Relaxed structures: P-3m1 SrZn2As2(0001) on P-3m1 MgI2(0001)

7 cells of SrZn2As2(0001) on 7 of MgI2(0001), with [4-510] along [5-4-10]; the film is strained by −1.1% and −1.1% in the plane and +0.8% along its normal. The learned potential PET-MAD placed the film on the substrate, for up to three pairs of terminations. DFT then relaxed up to 6 Å on each side of the interface, with the rest of the substrate held and the rest of the film rigid, and the same atoms of each slab alone.

The interface (56 As, 42 I, 21 Mg, 28 Sr and 56 Zn atoms), relaxed in r2SCAN+rVV10:
203
Lattice="-2.0777 10.7959 0 -8.3107 -7.1972 0 0 0 60.48" pbc="T T F"
I -8.313 -2.403 6.66
I -4.158 -2.403 6.66
I -6.236 1.196 6.66
I -2.08 1.196 6.66
I -8.313 4.794 6.66
I -4.158 4.794 6.66
I -2.081 8.393 6.66
Mg -6.238 -3.604 8.314
Mg -8.316 -0.006 8.314
Mg -4.16 -0.006 8.314
Mg -0.005 -0.006 8.314
Mg -6.238 3.593 8.314
Mg -2.083 3.593 8.314
Mg -4.16 7.192 8.314
I -8.316 -4.802 9.975
I -6.238 -1.204 9.975
I -2.083 -1.204 9.975
I -8.316 2.395 9.975
I -4.16 2.395 9.975
I -6.238 5.993 9.975
I -2.083 5.993 9.975
I -8.311 -2.399 13.495
I -4.155 -2.399 13.495
I -6.233 1.2 13.495
I -2.078 1.199 13.495
I -8.311 4.798 13.495
I -4.155 4.798 13.495
I -2.078 8.397 13.495
Mg -6.233 -3.599 15.161
Mg -8.311 0 15.161
Mg -4.155 0 15.161
Mg 0 0 15.161
Mg -6.233 3.599 15.161
Mg -2.078 3.599 15.161
Mg -4.155 7.197 15.161
I -8.311 -4.798 16.826
I -6.233 -1.199 16.826
I -2.078 -1.2 16.826
I -8.311 2.399 16.826
I -4.155 2.399 16.826
I -6.233 5.998 16.826
I -2.078 5.998 16.826
I -8.305 -2.369 20.293
I -4.131 -2.381 20.288
I -6.233 1.215 20.301
I -2.074 1.215 20.317
I -8.328 4.809 20.287
I -4.146 4.79 20.3
I -2.068 8.401 20.294
Mg -6.228 -3.571 21.933
Mg -8.307 -7.191 21.97
Mg -8.307 0.019 21.975
Mg -4.146 0.009 21.971
Mg -6.249 3.602 21.956
Mg -2.07 3.623 21.977
Mg -4.133 7.198 21.954
I -8.309 -4.744 23.622
I -6.196 -1.177 23.619
I -2.048 -1.201 23.636
I -8.333 2.42 23.636
I -4.166 2.395 23.645
I -6.239 5.999 23.57
I -2.072 5.996 23.643
Zn -4.32 1.865 26.935
Zn -8.773 -3.808 26.959
Zn -4.924 -2.253 26.999
Zn -1.067 -0.715 26.958
Zn -8.181 0.316 26.983
Zn -7.583 4.428 27
Zn -3.728 5.974 26.987
As -7.88 -6.041 27.371
As -7.303 -1.919 27.373
As -3.443 -0.364 27.363
As -6.689 2.198 27.361
As -2.83 3.747 27.355
As -6.1 6.32 27.413
As -2.243 7.862 27.353
Sr -6.407 -4.141 29.478
Sr -5.805 -0.023 29.472
Sr -1.951 1.517 29.459
Sr -9.071 2.541 29.477
Sr -5.205 4.079 29.472
Sr -1.357 5.627 29.475
Sr -4.614 8.208 29.476
As -8.776 -3.797 31.441
As -4.916 -2.254 31.441
As -1.056 -0.709 31.441
As -8.18 0.316 31.441
As -4.32 1.858 31.441
As -7.585 4.429 31.441
As -3.729 5.972 31.441
Zn -7.882 -6.024 32.168
Zn -7.289 -1.911 32.168
Zn -3.43 -0.369 32.168
Zn -6.695 2.202 32.168
Zn -2.837 3.744 32.168
Zn -6.101 6.314 32.168
Zn -2.243 7.856 32.168
Zn -8.769 -3.795 34.036
Zn -4.91 -2.253 34.036
Zn -1.052 -0.711 34.036
Zn -8.175 0.318 34.036
Zn -4.316 1.86 34.036
Zn -7.581 4.43 34.036
Zn -3.723 5.972 34.036
As -7.879 -6.023 34.769
As -7.286 -1.91 34.769
As -3.427 -0.368 34.769
As -6.692 2.203 34.769
As -2.834 3.745 34.769
As -6.099 6.316 34.769
As -2.24 7.858 34.769
Sr -6.396 -4.138 36.754
Sr -5.802 -0.025 36.754
Sr -1.944 1.517 36.754
Sr -9.067 2.545 36.754
Sr -5.209 4.088 36.754
Sr -1.35 5.63 36.754
Sr -4.615 8.2 36.754
As -8.772 -3.795 38.739
As -4.913 -2.253 38.739
As -1.055 -0.71 38.739
As -8.178 0.318 38.739
As -4.32 1.86 38.739
As -7.585 4.431 38.739
As -3.726 5.973 38.739
Zn -7.882 -6.024 39.471
Zn -7.289 -1.911 39.471
Zn -3.43 -0.369 39.471
Zn -6.695 2.202 39.471
Zn -2.837 3.744 39.471
Zn -6.101 6.314 39.471
Zn -2.243 7.856 39.471
Zn -8.769 -3.795 41.338
Zn -4.91 -2.253 41.338
Zn -1.052 -0.711 41.338
Zn -8.175 0.318 41.338
Zn -4.316 1.86 41.338
Zn -7.581 4.43 41.338
Zn -3.723 5.972 41.338
As -7.879 -6.023 42.072
As -7.286 -1.91 42.072
As -3.427 -0.368 42.072
As -6.692 2.203 42.072
As -2.834 3.745 42.072
As -6.099 6.316 42.072
As -2.24 7.858 42.072
Sr -6.396 -4.138 44.057
Sr -5.802 -0.025 44.057
Sr -1.944 1.517 44.057
Sr -9.067 2.545 44.057
Sr -5.209 4.088 44.057
Sr -1.35 5.63 44.057
Sr -4.615 8.2 44.057
As -8.772 -3.795 46.042
As -4.913 -2.253 46.042
As -1.055 -0.71 46.042
As -8.178 0.318 46.042
As -4.32 1.86 46.042
As -7.585 4.431 46.042
As -3.726 5.973 46.042
Zn -7.882 -6.024 46.773
Zn -7.289 -1.911 46.773
Zn -3.43 -0.369 46.773
Zn -6.695 2.202 46.773
Zn -2.837 3.744 46.773
Zn -6.101 6.314 46.773
Zn -2.243 7.856 46.773
Zn -8.769 -3.795 48.641
Zn -4.91 -2.253 48.641
Zn -1.052 -0.711 48.641
Zn -8.175 0.318 48.641
Zn -4.316 1.86 48.641
Zn -7.581 4.43 48.641
Zn -3.723 5.972 48.641
As -7.879 -6.023 49.374
As -7.286 -1.91 49.374
As -3.427 -0.368 49.374
As -6.692 2.203 49.374
As -2.834 3.745 49.374
As -6.099 6.316 49.374
As -2.24 7.858 49.374
Sr -6.399 -4.136 51.359
Sr -5.805 -0.023 51.359
Sr -1.946 1.519 51.359
Sr -9.07 2.547 51.359
Sr -5.211 4.09 51.359
Sr -1.353 5.632 51.359
Sr -4.618 8.202 51.359
As -8.771 -3.798 53.478
As -4.912 -2.256 53.478
As -1.054 -0.714 53.478
As -8.177 0.315 53.478
As -4.319 1.857 53.478
As -7.583 4.427 53.478
As -3.725 5.97 53.478
Zn -7.881 -6.025 53.84
Zn -7.288 -1.912 53.84
Zn -3.429 -0.37 53.84
Zn -6.694 2.201 53.84
Zn -2.835 3.743 53.84
Zn -6.1 6.313 53.84
Zn -2.242 7.856 53.84

The strained slab of P-3m1 SrZn2As2(0001) alone (56 As, 28 Sr and 56 Zn atoms), relaxed in r2SCAN+rVV10:
140
Lattice="-2.0777 10.7959 0 -8.3107 -7.1972 0 0 0 40.32" pbc="T T F"
Zn -8.776 -3.797 6.724
Zn -4.916 -2.254 6.726
Zn -1.06 -0.713 6.727
Zn -8.182 0.317 6.725
Zn -4.323 1.858 6.726
Zn -7.587 4.429 6.726
Zn -3.729 5.971 6.725
As -7.886 -6.026 7.09
As -7.292 -1.912 7.091
As -3.435 -0.37 7.092
As -6.698 2.2 7.091
As -2.841 3.743 7.091
As -6.103 6.313 7.092
As -2.247 7.855 7.093
Sr -6.403 -4.138 9.211
Sr -5.808 -0.025 9.213
Sr -1.95 1.518 9.213
Sr -9.073 2.545 9.212
Sr -5.214 4.087 9.213
Sr -1.356 5.63 9.211
Sr -4.623 8.201 9.218
As -8.772 -3.796 11.197
As -4.914 -2.254 11.195
As -1.055 -0.713 11.198
As -8.179 0.316 11.197
As -4.321 1.858 11.197
As -7.585 4.429 11.197
As -3.727 5.97 11.197
Zn -7.881 -6.025 11.924
Zn -7.287 -1.912 11.924
Zn -3.429 -0.37 11.924
Zn -6.694 2.2 11.924
Zn -2.835 3.743 11.924
Zn -6.1 6.313 11.924
Zn -2.241 7.855 11.924
Zn -8.767 -3.796 13.792
Zn -4.909 -2.254 13.792
Zn -1.05 -0.712 13.792
Zn -8.174 0.316 13.792
Zn -4.315 1.859 13.792
Zn -7.58 4.429 13.792
Zn -3.721 5.971 13.792
As -7.878 -6.024 14.525
As -7.284 -1.911 14.525
As -3.426 -0.369 14.525
As -6.691 2.202 14.525
As -2.832 3.744 14.525
As -6.097 6.314 14.525
As -2.239 7.857 14.525
Sr -6.394 -4.139 16.51
Sr -5.801 -0.026 16.51
Sr -1.942 1.516 16.51
Sr -9.066 2.544 16.51
Sr -5.207 4.086 16.51
Sr -1.349 5.629 16.51
Sr -4.614 8.199 16.51
As -8.77 -3.796 18.495
As -4.912 -2.254 18.495
As -1.053 -0.712 18.495
As -8.177 0.317 18.495
As -4.318 1.859 18.495
As -7.583 4.429 18.495
As -3.725 5.972 18.495
Zn -7.881 -6.025 19.226
Zn -7.287 -1.912 19.226
Zn -3.429 -0.37 19.226
Zn -6.694 2.2 19.226
Zn -2.835 3.743 19.226
Zn -6.1 6.313 19.226
Zn -2.241 7.855 19.226
Zn -8.767 -3.796 21.094
Zn -4.909 -2.254 21.094
Zn -1.05 -0.712 21.094
Zn -8.174 0.316 21.094
Zn -4.315 1.859 21.094
Zn -7.58 4.429 21.094
Zn -3.721 5.971 21.094
As -7.878 -6.024 21.827
As -7.284 -1.911 21.827
As -3.426 -0.369 21.827
As -6.691 2.202 21.827
As -2.832 3.744 21.827
As -6.097 6.314 21.827
As -2.239 7.857 21.827
Sr -6.394 -4.139 23.813
Sr -5.801 -0.026 23.813
Sr -1.942 1.516 23.813
Sr -9.066 2.544 23.813
Sr -5.207 4.086 23.813
Sr -1.349 5.629 23.813
Sr -4.614 8.199 23.813
As -8.77 -3.796 25.797
As -4.912 -2.254 25.797
As -1.053 -0.712 25.797
As -8.177 0.317 25.797
As -4.318 1.859 25.797
As -7.583 4.429 25.797
As -3.725 5.972 25.797
Zn -7.881 -6.025 26.529
Zn -7.287 -1.912 26.529
Zn -3.429 -0.37 26.529
Zn -6.694 2.2 26.529
Zn -2.835 3.743 26.529
Zn -6.1 6.313 26.529
Zn -2.241 7.855 26.529
Zn -8.767 -3.796 28.397
Zn -4.909 -2.254 28.397
Zn -1.05 -0.712 28.397
Zn -8.174 0.316 28.397
Zn -4.315 1.859 28.397
Zn -7.58 4.429 28.397
Zn -3.721 5.971 28.397
As -7.878 -6.024 29.13
As -7.284 -1.911 29.13
As -3.426 -0.369 29.13
As -6.691 2.202 29.13
As -2.832 3.744 29.13
As -6.097 6.314 29.13
As -2.239 7.857 29.13
Sr -6.397 -4.137 31.114
Sr -5.803 -0.024 31.114
Sr -1.945 1.518 31.114
Sr -9.068 2.546 31.114
Sr -5.21 4.088 31.114
Sr -1.351 5.631 31.114
Sr -4.616 8.201 31.114
As -8.769 -3.799 33.234
As -4.911 -2.257 33.234
As -1.052 -0.715 33.234
As -8.176 0.313 33.234
As -4.317 1.855 33.234
As -7.582 4.426 33.234
As -3.724 5.968 33.234
Zn -7.88 -6.026 33.596
Zn -7.286 -1.913 33.596
Zn -3.428 -0.371 33.596
Zn -6.692 2.199 33.596
Zn -2.834 3.742 33.596
Zn -6.099 6.312 33.596
Zn -2.24 7.854 33.596
